Relaxed crystal structures

BiSn2Te4 (R-3m), relaxed in PBEsol:
{"group": "R-3m", "cell": {"a": 4.302, "c": 41.81}, "sites": [["Bi", "3a", 0, 0, 0], ["Sn", "6c", 0, 0, 0.4298], ["Te", "6c", 0, 0, 0.135], ["Te", "6c", 0, 0, 0.2878]]}
